Relaxed structures from a DFT study of As on O's site in Ga2O3 (C2/m)

They can include metastable forms and reference structures, such as a clean host or a free molecule. Learned potentials proposed many of the starting structures, and made any amorphous part.

The perfect supercell (68 Ga and 102 O atoms), relaxed in HSE06:
170
Lattice="-3.3507 -4.5598 -11.2842 -1.3888 -12.1593 5.641 -10.8679 6.0797 -5.6454" pbc="T T T"
Ga -13.521 1.52 -15.267
O -13.065 -4.56 -13.492
O -13.065 -1.52 -13.492
O -13.065 1.52 -13.492
Ga -10.176 -3.04 -12.949
Ga -10.176 0 -12.949
O -9.189 -4.56 -12.658
O -9.189 -1.52 -12.658
Ga -13.405 -6.08 -12.334
Ga -13.405 -3.04 -12.334
Ga -13.405 0 -12.334
O -11.518 -6.08 -11.65
O -11.518 -3.04 -11.65
O -11.518 0 -11.65
O -5.389 -4.56 -11.648
O -13.569 -7.6 -10.925
O -7.441 -6.08 -10.923
O -13.569 -4.56 -10.925
O -7.441 -3.04 -10.923
O -13.569 -1.52 -10.925
Ga -11.681 -10.639 -10.241
Ga -11.681 -7.6 -10.241
Ga -5.553 -6.08 -10.239
Ga -11.681 -4.56 -10.241
Ga -5.553 -3.04 -10.239
Ga -11.681 -1.52 -10.241
Ga -11.681 1.52 -10.241
O -9.769 -7.6 -9.914
O -3.641 -6.08 -9.912
O -9.769 -4.56 -9.914
O -9.769 -1.52 -9.914
O -9.769 1.52 -9.914
Ga -8.782 -9.12 -9.624
Ga -8.782 -6.08 -9.624
Ga -8.782 -3.04 -9.624
Ga -8.782 0 -9.624
O -12.021 -12.159 -9.083
O -12.021 -9.119 -9.083
O -5.893 -7.599 -9.081
O -12.021 -6.08 -9.083
O -5.893 -4.56 -9.081
O -12.021 -3.04 -9.083
O -5.893 -1.52 -9.081
O -12.021 0 -9.083
O -12.021 3.04 -9.083
O -8.326 -12.159 -7.849
O -8.326 -9.12 -7.849
O -8.326 -6.08 -7.849
O -8.326 -3.04 -7.849
O -8.326 0 -7.849
Ga -5.437 -13.679 -7.305
Ga -5.437 -10.639 -7.305
Ga -11.565 -9.119 -7.308
Ga -5.437 -7.599 -7.305
Ga -11.565 -6.08 -7.308
Ga -5.437 -4.56 -7.305
Ga -11.565 -3.04 -7.308
Ga -5.437 -1.52 -7.305
Ga -11.565 0 -7.308
Ga -11.565 3.04 -7.308
O -4.449 -12.159 -7.015
O -10.578 -10.639 -7.017
O -4.449 -9.119 -7.015
O -10.578 -7.599 -7.017
O -4.449 -6.08 -7.015
O -10.578 -4.56 -7.017
O -4.449 -3.04 -7.015
O -10.578 -1.52 -7.017
O -10.578 1.52 -7.017
O -10.578 4.56 -7.017
Ga -8.666 -13.679 -6.691
Ga -8.666 -10.639 -6.691
Ga -8.666 -7.6 -6.691
Ga -8.666 -4.56 -6.691
Ga -2.538 -3.04 -6.688
Ga -8.666 -1.52 -6.691
Ga -8.666 1.52 -6.691
O -6.778 -13.679 -6.007
O -6.778 -10.639 -6.007
O -12.906 -9.12 -6.009
O -6.778 -7.6 -6.007
O -12.906 -6.08 -6.009
O -6.778 -4.56 -6.007
O -6.778 -1.52 -6.007
O -6.778 1.52 -6.007
O -8.829 -12.159 -5.282
O -8.829 -9.119 -5.282
O -8.829 -6.08 -5.282
O -2.701 -4.56 -5.279
O -8.829 -3.04 -5.282
O -2.701 -1.52 -5.279
O -8.829 0 -5.282
O -8.829 3.04 -5.282
Ga -6.942 -12.159 -4.598
Ga -6.942 -9.119 -4.598
Ga -13.07 -7.6 -4.6
Ga -6.942 -6.08 -4.598
Ga -6.942 -3.04 -4.598
Ga -6.942 0 -4.598
Ga -6.942 3.04 -4.598
O -5.03 -15.199 -4.271
O -5.03 -12.159 -4.271
O -5.03 -9.12 -4.271
O -11.158 -7.6 -4.273
O -5.03 -6.08 -4.271
O -11.158 -4.56 -4.273
O -5.03 -3.04 -4.271
O -11.158 -1.52 -4.273
O -5.03 0 -4.271
O -11.158 1.52 -4.273
Ga -4.042 -13.679 -3.981
Ga -4.042 -10.64 -3.981
Ga -10.171 -9.12 -3.983
Ga -4.042 -7.6 -3.981
Ga -10.171 -6.08 -3.983
Ga -4.042 -4.56 -3.981
Ga -10.171 -3.04 -3.983
Ga -4.042 -1.52 -3.981
Ga -10.171 0 -3.983
Ga -10.171 3.04 -3.983
O -7.282 -10.639 -3.44
O -7.282 -7.599 -3.44
O -7.282 -4.56 -3.44
O -7.282 -1.52 -3.44
O -7.282 1.52 -3.44
O -3.586 -13.679 -2.206
O -3.586 -10.64 -2.206
O -9.714 -9.12 -2.208
O -3.586 -7.6 -2.206
O -9.714 -6.08 -2.208
O -3.586 -4.56 -2.206
O -9.714 -3.04 -2.208
O -3.586 -1.52 -2.206
O -3.586 1.52 -2.206
Ga -6.826 -10.639 -1.664
Ga -6.826 -7.599 -1.664
Ga -6.826 -4.56 -1.664
Ga -6.826 -1.52 -1.664
O -5.838 -12.159 -1.374
O -5.838 -9.119 -1.374
O -5.838 -6.08 -1.374
O -11.967 -4.56 -1.376
O -5.838 -3.04 -1.374
Ga -3.926 -12.159 -1.047
Ga -3.926 -9.12 -1.047
Ga -10.055 -7.6 -1.05
Ga -3.926 -6.08 -1.047
Ga -10.055 -4.56 -1.05
Ga -3.926 -3.04 -1.047
Ga -3.926 0 -1.047
O -2.038 -9.12 -0.364
O -8.167 -7.6 -0.366
O -2.038 -6.08 -0.364
O -8.167 -4.56 -0.366
O -2.038 -3.04 -0.364
O -4.09 -10.639 0.362
O -4.09 -7.6 0.362
O -10.218 -6.08 0.359
O -4.09 -4.56 0.362
Ga -2.202 -10.639 1.045
Ga -2.202 -7.6 1.045
Ga -2.202 -4.56 1.045
O -6.418 -9.12 1.37
O -6.418 -6.08 1.37
Ga -5.431 -10.64 1.66
Ga -5.431 -7.6 1.66
O -2.542 -12.159 2.204
O -2.542 -9.119 2.204
O -2.542 -6.08 2.204
Ga -2.086 -12.159 3.979

A periodic cell (1 As, 68 Ga and 101 O atoms, charge +1), relaxed in HSE06:
170
Lattice="-3.3507 -4.5598 -11.2842 -1.3888 -12.1593 5.641 -10.8679 6.0797 -5.6454" pbc="T T T"
Ga -13.509 1.512 -15.266
O -13.034 -4.578 -13.503
O -13.069 -1.524 -13.496
O -13.031 1.526 -13.492
Ga -10.175 -3.092 -12.96
Ga -10.182 -0.113 -12.972
O -9.181 -4.593 -12.655
O -9.173 -1.593 -12.662
Ga -13.399 -6.088 -12.34
Ga -13.378 -3.058 -12.345
Ga -13.383 0.002 -12.329
O -11.512 -3.052 -11.659
O -11.513 -0.02 -11.657
O -11.511 -6.103 -11.636
O -5.381 -4.574 -11.649
O -13.571 -7.61 -10.923
O -7.437 -6.091 -10.924
O -13.565 -4.561 -10.943
O -7.435 -3.063 -10.917
O -13.569 -1.519 -10.935
Ga -11.685 -10.669 -10.27
Ga -11.688 -4.535 -10.264
Ga -11.708 -7.602 -10.23
Ga -5.543 -6.081 -10.235
Ga -5.539 -3.046 -10.237
Ga -11.687 -1.507 -10.248
Ga -11.698 1.523 -10.23
O -3.626 -6.086 -9.926
O -9.784 -4.552 -9.915
O -9.779 -1.526 -9.917
O -9.77 1.518 -9.938
Ga -8.784 -9.145 -9.65
O -9.808 -7.601 -9.714
Ga -8.785 -6.057 -9.654
Ga -8.779 -3.038 -9.62
Ga -8.785 -0.015 -9.637
O -12.054 -12.187 -9.1
O -12.089 -9.165 -9.115
O -5.878 -7.602 -9.064
O -12.091 -6.039 -9.111
O -5.87 -4.564 -9.09
O -12.051 -3.012 -9.096
O -5.886 -1.531 -9.083
O -12.031 0.02 -9.085
O -11.948 3.082 -9.085
O -8.194 -9.218 -7.909
O -8.197 -5.986 -7.91
O -8.321 0.021 -7.862
O -8.31 -12.189 -7.845
O -8.315 -3.015 -7.847
Ga -5.432 -13.68 -7.3
Ga -5.428 -10.659 -7.311
Ga -11.749 -9.361 -7.342
Ga -5.288 -7.605 -7.328
Ga -11.751 -5.842 -7.339
Ga -5.453 -4.559 -7.312
Ga -11.587 -2.93 -7.323
Ga -5.461 -1.519 -7.308
Ga -11.579 0.049 -7.309
Ga -11.56 3.064 -7.291
O -10.589 -10.763 -7.06
O -10.597 -4.437 -7.058
O -10.555 4.572 -7.061
O -4.431 -12.172 -7.024
O -4.406 -9.157 -7.023
O -4.41 -6.047 -7.025
O -4.472 -3.037 -7.017
O -10.574 -1.45 -7.024
O -10.575 1.549 -7.025
Ga -8.253 -7.603 -6.938
Ga -8.651 -13.706 -6.682
Ga -8.659 -10.687 -6.671
Ga -8.672 -4.518 -6.672
Ga -2.6 -3.052 -6.687
Ga -8.667 -1.495 -6.694
Ga -8.672 1.523 -6.692
As -10.517 -7.6 -6.55
O -6.764 -13.703 -6
O -6.736 -10.688 -5.999
O -13.013 -9.167 -5.974
O -6.658 -7.604 -6.023
O -13.018 -6.023 -5.973
O -6.752 -4.523 -5.996
O -6.785 -1.5 -6.001
O -6.79 1.537 -6.009
O -8.822 -12.205 -5.281
O -2.723 -4.573 -5.266
O -8.833 -3 -5.281
O -2.77 -1.514 -5.263
O -8.835 0.013 -5.289
O -8.832 3.04 -5.304
O -8.731 -9.303 -5.232
O -8.739 -5.899 -5.226
O -10.945 -7.599 -4.692
Ga -6.922 -12.177 -4.596
Ga -6.904 -9.168 -4.568
Ga -13.211 -7.592 -4.622
Ga -6.918 -6.04 -4.562
Ga -6.95 -3.031 -4.599
Ga -6.961 0 -4.595
Ga -6.947 3.025 -4.608
O -5.015 -15.209 -4.267
O -5.01 -12.17 -4.26
O -5.009 -9.128 -4.267
O -5.026 -6.088 -4.263
O -11.164 -4.553 -4.295
O -5.047 -3.04 -4.251
O -11.165 -1.513 -4.283
O -5.059 0.019 -4.256
O -11.153 1.522 -4.275
Ga -4.034 -13.69 -3.964
Ga -4.022 -10.651 -3.983
Ga -10.068 -9.208 -3.992
Ga -4.026 -7.604 -3.98
Ga -10.077 -5.988 -3.986
Ga -4.058 -4.559 -3.975
Ga -10.18 -3.024 -3.989
Ga -4.103 -1.508 -3.957
Ga -10.172 0 -3.985
Ga -10.155 3.035 -3.99
O -7.28 -7.605 -3.463
O -7.248 -10.673 -3.415
O -7.253 -4.53 -3.404
O -7.282 -1.521 -3.432
O -7.306 1.514 -3.441
O -3.601 -13.68 -2.18
O -3.576 -10.638 -2.199
O -9.733 -9.095 -2.225
O -3.58 -7.596 -2.203
O -9.73 -6.093 -2.221
O -3.582 -4.551 -2.206
O -9.71 -3.052 -2.215
O -3.576 -1.524 -2.206
O -3.563 1.499 -2.205
Ga -6.822 -7.596 -1.682
Ga -6.833 -1.54 -1.661
Ga -6.827 -10.635 -1.644
Ga -6.812 -4.554 -1.638
O -5.863 -12.162 -1.351
O -5.839 -9.113 -1.377
O -5.834 -6.081 -1.373
O -11.959 -4.559 -1.382
O -5.84 -3.039 -1.289
Ga -3.923 -6.077 -1.051
Ga -3.989 -12.144 -1.045
Ga -3.934 -9.109 -1.039
Ga -10.055 -7.597 -1.036
Ga -10.057 -4.555 -1.044
Ga -3.917 -3.039 -1.045
Ga -3.919 -0.008 -1.042
O -2.049 -9.095 -0.365
O -8.167 -7.597 -0.385
O -2.046 -6.06 -0.366
O -8.164 -4.56 -0.355
O -2.033 -3.033 -0.357
O -10.224 -6.093 0.336
O -4.123 -10.608 0.378
O -4.096 -7.585 0.367
O -4.092 -4.547 0.358
Ga -2.208 -7.597 1.046
Ga -2.227 -10.623 1.057
Ga -2.198 -4.564 1.05
O -6.436 -9.11 1.379
O -6.433 -6.089 1.368
Ga -5.453 -10.627 1.676
Ga -5.431 -7.603 1.67
O -2.469 -12.185 2.199
O -2.543 -9.119 2.21
O -2.524 -6.083 2.199
Ga -2.078 -12.153 3.993

A periodic cell (1 As, 68 Ga and 101 O atoms, charge +2, net moment 1 μB), relaxed in HSE06:
170
Lattice="-3.3507 -4.5598 -11.2842 -1.3888 -12.1593 5.641 -10.8679 6.0797 -5.6454" pbc="T T T"
Ga -13.53 -1.507 -15.259
Ga -13.534 1.526 -15.258
O -13.075 -4.546 -13.503
O -13.083 -1.503 -13.491
O -13.063 1.529 -13.491
Ga -10.17 -3.048 -12.941
Ga -10.166 -0.009 -12.943
O -9.185 -4.585 -12.68
O -9.183 -1.531 -12.651
Ga -13.433 -6.064 -12.339
Ga -13.395 -3.028 -12.348
Ga -13.37 0.019 -12.324
O -11.527 -6.072 -11.666
O -5.369 -4.538 -11.685
O -11.531 -3.027 -11.663
O -11.506 -0.005 -11.646
O -7.396 -6.069 -11.157
O -13.598 -7.595 -10.93
O -13.59 -4.559 -10.942
O -7.443 -3.057 -10.932
O -13.574 -1.523 -10.933
Ga -5.517 -5.986 -10.355
Ga -11.739 -4.549 -10.253
Ga -5.571 -2.997 -10.256
Ga -11.668 -1.531 -10.252
Ga -11.693 -10.65 -10.228
Ga -11.758 -7.627 -10.244
Ga -8.964 -6.094 -10.183
Ga -11.674 1.518 -10.238
O -9.853 -7.674 -10.041
O -9.832 -4.523 -9.999
O -3.687 -6.08 -9.862
O -9.76 -1.541 -9.894
O -9.775 1.503 -9.898
Ga -8.792 -9.127 -9.604
Ga -8.768 -3.064 -9.611
Ga -8.779 -0.015 -9.627
O -12.031 -12.162 -9.067
O -12.043 -9.136 -9.072
O -12.023 -6.085 -9.097
O -5.904 -4.537 -9.088
O -12.036 -3.043 -9.08
O -5.918 -1.505 -9.079
O -12.028 -0.015 -9.098
O -11.999 3.038 -9.071
O -6.23 -7.207 -8.764
As -7.724 -6.297 -8.24
O -8.306 -12.187 -7.856
O -8.336 -9.154 -7.818
O -8.332 -3.065 -7.818
O -8.331 0.016 -7.849
Ga -5.45 -13.669 -7.307
Ga -5.473 -10.626 -7.326
Ga -11.557 -9.135 -7.309
Ga -11.561 -6.095 -7.328
Ga -5.417 -4.514 -7.292
Ga -11.543 -3.067 -7.319
Ga -5.442 -1.496 -7.312
Ga -11.541 -0.03 -7.346
Ga -11.552 3.035 -7.298
O -4.454 -9.112 -7.059
O -10.544 -7.604 -7.052
Ga -5.362 -7.565 -7.084
O -10.5 -4.6 -7.078
O -4.472 -12.139 -7.038
O -10.566 -10.649 -7.004
O -4.423 -6.023 -6.953
O -4.439 -3.007 -7.016
O -10.563 -1.544 -7.016
O -10.6 1.503 -6.983
O -10.591 4.559 -6.986
Ga -8.671 -13.697 -6.693
Ga -8.659 -10.699 -6.687
Ga -2.516 -3.026 -6.701
Ga -8.657 -1.48 -6.698
Ga -8.676 1.525 -6.672
Ga -8.718 -7.742 -6.484
Ga -8.698 -4.412 -6.465
O -6.786 -13.681 -6.008
O -6.784 -10.634 -5.998
O -12.886 -9.118 -6.006
O -12.882 -6.077 -6.027
O -6.772 -4.528 -5.97
O -12.884 -3.058 -6.021
O -6.786 -1.51 -6.013
O -6.786 1.526 -5.996
O -6.747 -7.631 -5.861
O -8.83 -12.164 -5.284
O -8.831 -6.063 -5.286
O -2.68 -4.544 -5.275
O -2.672 -1.515 -5.316
O -8.854 0.025 -5.281
O -8.849 3.039 -5.262
O -8.837 -9.15 -5.207
O -8.841 -2.987 -5.219
Ga -6.946 -12.15 -4.595
Ga -13.058 -7.607 -4.609
Ga -6.906 -3.018 -4.571
Ga -6.945 0.026 -4.61
Ga -6.951 3.042 -4.575
Ga -6.922 -9.132 -4.512
Ga -6.925 -6.084 -4.513
O -5.055 -15.204 -4.27
O -5.043 -12.162 -4.278
O -5.013 -9.12 -4.264
O -11.142 -7.602 -4.296
O -11.138 -4.544 -4.311
O -5.013 -3.042 -4.273
O -11.183 -1.491 -4.278
O -5.032 0.003 -4.285
O -5.016 -6.085 -4.237
O -11.232 1.556 -4.226
Ga -4.027 -1.511 -4.052
Ga -4.068 -13.684 -3.983
Ga -4.049 -10.651 -3.982
Ga -4.014 -7.607 -3.965
Ga -10.19 -6.073 -3.965
Ga -4.021 -4.562 -3.989
Ga -10.195 0.028 -3.985
Ga -10.206 -9.136 -3.93
Ga -10.212 -3.005 -3.942
O -7.306 -1.501 -3.476
O -7.282 -10.647 -3.413
O -7.31 -7.594 -3.378
O -7.283 -4.544 -3.419
O -7.286 1.52 -3.429
O -3.498 -1.529 -2.308
O -3.568 -13.678 -2.226
O -3.571 -10.645 -2.218
O -9.739 -9.117 -2.173
O -3.579 -7.61 -2.196
O -9.742 -6.082 -2.2
O -3.57 -4.568 -2.202
O -9.721 -3.024 -2.193
O -3.573 1.529 -2.242
Ga -6.882 -1.508 -1.722
Ga -6.821 -10.636 -1.638
Ga -6.828 -7.595 -1.613
Ga -6.84 -4.541 -1.634
O -5.827 -12.153 -1.372
O -5.831 -9.115 -1.367
O -5.844 -6.061 -1.352
O -11.965 -4.542 -1.387
O -5.843 -3.005 -1.401
Ga -3.893 -0.001 -1.172
Ga -3.908 -12.162 -1.07
Ga -3.917 -9.137 -1.056
Ga -3.951 -6.104 -1.067
Ga -3.909 -3.026 -1.145
Ga -10.063 -7.593 -1.023
Ga -10.068 -4.559 -1.049
O -2.039 -6.113 -0.415
O -8.205 -4.581 -0.373
O -8.181 -7.599 -0.339
O -2.015 -3.05 -0.282
O -4.078 -10.641 0.345
O -4.085 -7.599 0.358
O -10.242 -6.089 0.37
O -4.07 -4.518 0.393
Ga -2.183 -4.69 0.874
Ga -2.193 -10.646 1.024
Ga -2.218 -7.633 1.046
O -6.424 -9.116 1.362
O -6.421 -6.085 1.379
Ga -5.432 -10.632 1.623
Ga -5.431 -7.604 1.659
O -2.507 -12.16 2.18
O -2.536 -9.133 2.196
O -2.561 -6.058 2.172
Ga -2.054 -12.149 3.948

A periodic cell (1 As, 68 Ga and 101 O atoms, charge +5), relaxed in HSE06:
170
Lattice="-3.3507 -4.5598 -11.2842 -1.3888 -12.1593 5.641 -10.8679 6.0797 -5.6454" pbc="T T T"
Ga -13.385 -1.571 -15.185
Ga -13.383 1.581 -15.186
O -13.082 -4.546 -13.497
O -12.988 -1.527 -13.436
O -12.99 1.545 -13.434
Ga -10.182 -3.014 -12.954
Ga -10.151 0.021 -12.96
O -9.167 -1.509 -12.663
O -9.189 -4.541 -12.627
Ga -13.443 -6.066 -12.357
Ga -13.404 -3.041 -12.327
Ga -13.344 0 -12.305
O -5.373 -4.528 -11.702
O -11.516 -3.037 -11.659
O -11.556 -6.093 -11.644
O -11.473 -0.001 -11.64
O -13.618 -7.604 -10.909
O -13.589 -4.579 -10.921
O -7.409 -3.187 -10.892
O -13.549 -1.531 -10.925
Ga -11.647 -10.652 -10.25
Ga -11.752 -7.682 -10.345
Ga -11.728 -4.489 -10.335
Ga -5.56 -2.973 -10.289
Ga -11.649 1.482 -10.29
Ga -11.657 -1.526 -10.23
O -9.828 -7.606 -9.974
O -9.806 -4.573 -9.962
O -9.741 -1.558 -9.911
O -9.767 1.503 -9.899
O -3.502 -6.074 -9.705
Ga -8.779 -9.065 -9.619
Ga -8.787 -3.09 -9.602
Ga -8.778 -0.024 -9.617
As -7.023 -6.072 -9.383
O -12.02 -12.148 -9.09
O -12.06 -9.134 -9.111
O -12.033 -3.052 -9.093
O -5.935 -1.549 -9.081
O -12.006 -0.012 -9.088
O -12.045 3.018 -9.148
O -11.823 -6.087 -9.049
Ga -9.866 -6.093 -8.976
O -6.021 -7.437 -8.913
O -6.035 -4.696 -8.907
O -8.223 -6.082 -8.01
O -8.293 -12.106 -7.882
O -8.333 -9.06 -7.835
O -8.333 -3.08 -7.816
O -8.308 -0.012 -7.842
Ga -11.492 2.898 -7.467
Ga -11.551 -9.098 -7.356
Ga -5.47 -13.617 -7.316
Ga -5.477 -10.605 -7.308
Ga -11.549 -3.087 -7.337
Ga -5.489 -1.529 -7.296
Ga -11.558 -0.076 -7.321
O -10.526 -7.507 -7.16
Ga -11.735 -6.085 -7.178
Ga -5.371 -7.577 -7.137
O -10.522 -4.668 -7.149
Ga -5.372 -4.554 -7.139
O -4.484 -12.117 -7.019
O -10.563 -10.604 -7.03
O -4.442 -9.11 -7.037
O -4.386 -6.066 -6.954
O -4.443 -3.022 -7.018
O -10.567 -1.578 -7.007
O -10.572 1.443 -6.981
O -10.808 4.556 -6.862
Ga -8.665 -13.589 -6.746
Ga -8.661 -10.621 -6.706
Ga -2.521 -3.019 -6.671
Ga -8.662 -1.508 -6.679
Ga -8.65 1.496 -6.675
Ga -8.659 -7.674 -6.55
Ga -8.661 -4.461 -6.53
O -6.813 -13.684 -6.016
O -6.804 -10.604 -5.998
O -12.869 -9.07 -6.036
O -6.791 -7.565 -5.961
O -13.008 -6.087 -5.961
O -12.889 -3.086 -6.037
O -6.793 -1.542 -5.965
O -6.785 1.532 -5.993
O -6.783 -4.575 -5.947
O -8.837 -12.163 -5.298
O -8.849 -9.106 -5.251
O -8.851 -6.075 -5.339
O -2.671 -4.556 -5.29
O -2.738 -1.537 -5.257
O -8.842 0.007 -5.262
O -8.822 3.056 -5.284
O -8.848 -3.033 -5.229
Ga -6.985 -12.14 -4.579
Ga -13.101 -7.618 -4.642
Ga -6.954 0 -4.563
Ga -6.919 3.045 -4.596
Ga -6.945 -9.129 -4.543
Ga -6.924 -6.083 -4.537
Ga -6.939 -3.019 -4.518
O -5.086 -12.174 -4.276
O -5.04 -9.125 -4.286
O -11.186 -7.596 -4.315
O -5.018 -6.105 -4.259
O -11.18 -4.562 -4.335
O -11.194 -1.496 -4.277
O -5.08 -15.262 -4.231
O -5.013 -3.063 -4.201
O -5.026 0.004 -4.205
O -11.192 1.584 -4.236
Ga -4.11 -13.692 -3.973
Ga -4.081 -10.661 -3.992
Ga -10.205 -9.123 -3.977
Ga -4.015 -7.629 -3.991
Ga -10.197 -6.078 -4.012
Ga -4.012 -4.595 -4.016
Ga -10.23 -3.024 -3.966
Ga -10.202 0.017 -3.982
Ga -4.055 -1.523 -3.933
O -7.335 -10.636 -3.422
O -7.32 -7.594 -3.413
O -7.31 -4.57 -3.414
O -7.267 -1.511 -3.39
O -7.289 1.537 -3.437
O -3.552 1.602 -2.255
O -3.594 -13.668 -2.21
O -3.572 -10.696 -2.231
O -9.861 -9.094 -2.18
O -3.546 -7.656 -2.228
O -9.872 -6.107 -2.212
O -3.528 -4.641 -2.239
O -9.759 -3.037 -2.203
O -3.64 -1.52 -2.059
Ga -6.848 -10.635 -1.656
Ga -6.791 -7.604 -1.655
Ga -6.82 -4.575 -1.654
Ga -6.825 -1.514 -1.611
O -5.894 -12.171 -1.366
O -5.824 -9.134 -1.397
O -5.802 -6.077 -1.372
O -11.995 -4.497 -1.362
O -5.832 -3.049 -1.344
Ga -3.955 -3.191 -1.175
Ga -3.966 0.155 -1.179
Ga -4.02 -12.169 -1.053
Ga -3.913 -9.166 -1.089
Ga -3.904 -6.174 -1.101
Ga -10.083 -4.557 -1.069
Ga -10.012 -7.597 -1.007
O -8.151 -7.584 -0.376
O -2.044 -6.08 -0.377
O -8.198 -4.587 -0.406
O -2.005 -3.083 -0.425
Ga -1.285 -1.524 0.222
O -4.117 -10.628 0.326
O -4.07 -7.59 0.334
O -10.225 -6.084 0.338
O -4.045 -4.406 0.39
Ga -2.244 -10.6 1.02
Ga -2.219 -7.596 1.046
Ga -2.186 -4.623 0.983
O -6.389 -6.034 1.348
O -6.414 -9.076 1.356
Ga -5.452 -10.603 1.607
Ga -5.413 -7.561 1.629
O -2.603 -12.156 2.144
O -2.562 -9.107 2.193
O -2.574 -6.037 2.192
Ga -2.045 -12.041 3.818

A periodic cell (1 As, 68 Ga and 101 O atoms, charge -1), relaxed in HSE06:
170
Lattice="-3.3507 -4.5598 -11.2842 -1.3888 -12.1593 5.641 -10.8679 6.0797 -5.6454" pbc="T T T"
Ga -13.532 1.526 -15.264
O -13.074 -4.554 -13.494
O -13.072 -1.518 -13.503
O -13.062 1.516 -13.496
Ga -10.189 -3.056 -12.95
Ga -10.192 -0.019 -12.94
O -9.201 -1.537 -12.657
Ga -13.405 -6.074 -12.343
Ga -13.443 -3.023 -12.347
Ga -13.43 -0.002 -12.34
O -11.515 -6.075 -11.673
O -5.365 -4.543 -11.698
O -11.546 -3.028 -11.672
O -11.537 -0.006 -11.651
O -7.403 -6.074 -11.094
O -13.559 -7.586 -10.93
O -13.571 -4.563 -10.932
O -7.436 -3.042 -10.929
O -13.581 -1.522 -10.922
Ga -5.519 -6.079 -10.28
Ga -11.704 -4.545 -10.262
Ga -5.515 -3.014 -10.276
Ga -11.693 -1.517 -10.254
Ga -11.698 1.519 -10.253
Ga -11.684 -10.644 -10.224
Ga -11.7 -7.611 -10.243
O -9.807 -7.641 -10.009
O -3.606 -6.08 -9.968
O -9.809 -4.518 -10.026
Ga -8.838 -6.079 -9.895
O -9.781 -1.521 -9.924
O -9.785 1.517 -9.914
Ga -8.768 -9.113 -9.602
Ga -8.778 -3.043 -9.62
Ga -8.798 -0.003 -9.626
O -5.72 -7.643 -9.153
O -5.727 -4.513 -9.158
O -12.032 -12.168 -9.07
O -12.041 -9.126 -9.076
O -12.008 -6.075 -9.093
O -12.04 -3.03 -9.09
O -5.872 -1.507 -9.092
O -12.035 0.003 -9.09
O -12.026 3.042 -9.104
As -7.736 -6.085 -7.925
O -8.323 0.042 -7.86
O -8.33 -12.204 -7.841
O -8.331 -9.232 -7.829
O -8.335 -2.932 -7.849
Ga -5.43 -13.672 -7.307
Ga -5.442 -10.622 -7.294
Ga -11.587 -9.145 -7.305
Ga -5.522 -7.551 -7.301
Ga -11.548 -6.08 -7.315
Ga -5.519 -4.606 -7.308
Ga -11.585 -3.014 -7.316
Ga -5.435 -1.537 -7.312
Ga -11.573 0.016 -7.318
Ga -11.551 3.05 -7.338
O -4.448 -12.15 -7.014
O -10.595 -10.663 -7.002
O -4.48 -9.091 -7.015
O -10.609 -7.626 -7.006
O -4.444 -6.078 -6.994
O -10.609 -4.533 -7.011
O -4.473 -3.068 -7.029
O -10.59 -1.499 -7.017
O -10.572 1.528 -7.044
O -10.563 4.564 -7.045
Ga -8.678 -13.707 -6.678
Ga -8.67 -10.702 -6.676
Ga -2.568 -3.054 -6.702
Ga -8.662 -1.46 -6.696
Ga -8.666 1.541 -6.689
Ga -8.705 -7.718 -6.586
Ga -8.704 -4.444 -6.603
O -6.771 -13.68 -6.012
O -6.774 -10.677 -5.986
O -12.924 -9.134 -6.013
O -12.895 -6.083 -6.017
O -6.77 -1.486 -6.009
O -6.773 1.528 -6.006
O -6.69 -7.699 -5.823
O -6.689 -4.468 -5.833
O -8.837 -12.174 -5.275
O -2.713 -4.557 -5.282
O -8.842 -3.015 -5.266
O -2.692 -1.514 -5.315
O -8.824 0.004 -5.294
O -8.829 3.035 -5.28
O -8.843 -9.154 -5.25
O -8.824 -6.088 -5.151
Ga -6.927 -12.152 -4.596
Ga -13.066 -7.604 -4.623
Ga -6.91 -3.041 -4.555
Ga -6.928 0.004 -4.619
Ga -6.947 3.039 -4.586
Ga -6.905 -9.121 -4.536
Ga -6.958 -6.081 -4.524
O -4.987 -15.175 -4.314
O -5.012 -12.156 -4.263
O -11.167 -7.607 -4.265
O -11.163 -4.568 -4.262
O -11.156 -1.53 -4.27
O -5.022 0.017 -4.29
O -11.121 1.488 -4.32
O -4.996 -9.142 -4.199
O -5.034 -6.082 -4.209
O -5.003 -3.011 -4.231
Ga -4.022 -13.67 -3.98
Ga -4.012 -10.651 -3.961
Ga -10.189 -9.126 -3.962
Ga -4.042 -7.599 -3.966
Ga -4.053 -4.556 -3.987
Ga -10.18 -3.051 -3.969
Ga -4.02 -1.495 -4.021
Ga -10.155 -0.019 -3.988
Ga -10.189 3.027 -3.987
Ga -10.183 -6.089 -3.93
O -7.295 -1.508 -3.455
O -7.274 -10.645 -3.422
O -7.29 -7.615 -3.357
O -7.291 -4.543 -3.365
O -7.286 1.512 -3.445
O -3.516 -1.506 -2.279
O -3.574 -13.688 -2.21
O -3.553 -10.648 -2.19
O -9.713 -9.107 -2.198
O -3.577 -7.597 -2.186
O -9.727 -6.082 -2.166
O -3.575 -4.569 -2.212
O -9.715 -3.039 -2.202
O -3.577 1.526 -2.223
Ga -6.813 -10.65 -1.651
Ga -6.828 -1.519 -1.69
Ga -6.81 -7.603 -1.609
Ga -6.808 -4.551 -1.613
O -5.825 -12.171 -1.38
O -11.954 -4.55 -1.395
O -5.814 -3.021 -1.391
O -5.823 -0.006 -1.421
O -5.825 -9.132 -1.341
O -5.83 -6.078 -1.325
Ga -3.913 -12.168 -1.054
Ga -3.883 -3.025 -1.113
Ga -3.888 -0.008 -1.109
Ga -3.919 -9.119 -1.04
Ga -10.054 -7.597 -1.021
Ga -3.925 -6.071 -1.031
Ga -10.051 -4.559 -1.036
O -2.04 -9.109 -0.354
O -2.035 -6.08 -0.364
O -8.178 -4.57 -0.353
O -2.018 -3.044 -0.413
O -8.165 -7.604 -0.333
O -4.082 -10.639 0.361
O -4.089 -7.599 0.38
O -10.215 -6.08 0.375
O -4.08 -4.555 0.371
Ga -2.197 -10.642 1.037
Ga -2.173 -4.587 1.018
Ga -2.203 -7.606 1.059
O -6.424 -9.112 1.375
O -6.424 -6.076 1.387
Ga -5.428 -10.623 1.648
Ga -5.435 -7.592 1.672
O -2.535 -12.162 2.182
O -2.54 -9.127 2.206
O -2.528 -6.092 2.207
Ga -2.064 -12.154 3.951
